Relaxed crystal structures

Bi3In5S12 (P-1), relaxed in HSE06:
{"group": "P-1", "cell": {"a": 3.888, "b": 14.406, "c": 16.825, "alpha": 89.82, "beta": 83.5, "gamma": 89.99}, "sites": [["Bi", "2i", 0.1315, 0.4866, 0.7327], ["Bi", "2i", 0.3258, 0.7697, 0.3521], ["Bi", "2i", 0.4435, 0.2907, 0.1059], ["In", "1a", 0, 0, 0], ["In", "1c", 0, 0.5, 0], ["In", "2i", 0.0711, 0.2203, 0.8606], ["In", "2i", 0.2191, 0.9162, 0.5637], ["In", "2i", 0.3225, 0.2793, 0.3472], ["In", "2i", 0.4035, 0.0062, 0.1953], ["S", "2i", 0.005, 0.3186, 0.989], ["S", "2i", 0.061, 0.9016, 0.876], ["S", "2i", 0.11, 0.6809, 0.7727], ["S", "2i", 0.1237, 0.1031, 0.7505], ["S", "2i", 0.1897, 0.3476, 0.6165], ["S", "2i", 0.2234, 0.7369, 0.5579], ["S", "2i", 0.2279, 0.0906, 0.5443], ["S", "2i", 0.3225, 0.4591, 0.3608], ["S", "2i", 0.3368, 0.1012, 0.325], ["S", "2i", 0.3971, 0.6897, 0.2053], ["S", "2i", 0.4486, 0.4726, 0.1049], ["S", "2i", 0.4666, 0.895, 0.068]]}

BiInS2 (P21/m), relaxed in HSE06:
{"group": "P2_1/m", "cell": {"a": 6.425, "b": 4.033, "c": 8.931, "beta": 111.84}, "sites": [["Bi", "2e", 0.1857, 0.25, 0.0185], ["In", "2e", 0.7524, 0.25, 0.4809], ["S", "2e", 0.1624, 0.25, 0.679], ["S", "2e", 0.3235, 0.25, 0.342]]}

BiInS2 (P4/nmm), relaxed in HSE06:
{"group": "P4/nmm", "origin": 2, "cell": {"a": 4.014, "c": 13.478}, "sites": [["Bi", "2c", 0.25, 0.25, 0.1351], ["In", "2c", 0.25, 0.25, 0.6085], ["S", "2c", 0.25, 0.25, 0.3206], ["S", "2c", 0.25, 0.25, 0.8852]]}

BiInS2 (R-3m), relaxed in HSE06:
{"group": "R-3m", "cell": {"a": 4.099, "c": 21.841}, "sites": [["In", "3a", 0, 0, 0], ["Bi", "3b", 0, 0, 0.5], ["S", "6c", 0, 0, 0.2388]]}

BiInSeS2 (P21/m), relaxed in HSE06:
{"group": "P2_1/m", "cell": {"a": 6.705, "b": 3.994, "c": 10.1, "beta": 90}, "sites": [["Bi", "2e", 0.0984, 0.25, 0.3515], ["In", "2e", 0.7351, 0.25, 0.9887], ["Se", "2e", 0.0771, 0.25, 0.8463], ["S", "2e", 0.4217, 0.25, 0.1398], ["S", "2e", 0.763, 0.25, 0.4914]]}

BiInSeS2 (Pnma), relaxed in HSE06:
{"group": "Pnma", "cell": {"a": 9.389, "b": 4.009, "c": 13.832}, "sites": [["In", "4c", 0.1405, 0.25, 0.0495], ["Bi", "4c", 0.4862, 0.75, 0.1371], ["S", "4c", 0.9908, 0.75, 0.11], ["S", "4c", 0.3395, 0.75, 0.9806], ["Se", "4c", 0.3061, 0.25, 0.2052]]}

BiInSe (Pnma), relaxed in HSE06:
{"group": "Pnma", "cell": {"a": 17.125, "b": 4.222, "c": 5.29}, "sites": [["Bi", "4c", 0.035, 0.25, 0.1688], ["In", "4c", 0.1742, 0.25, 0.8613], ["Se", "4c", 0.3182, 0.25, 0.0463]]}
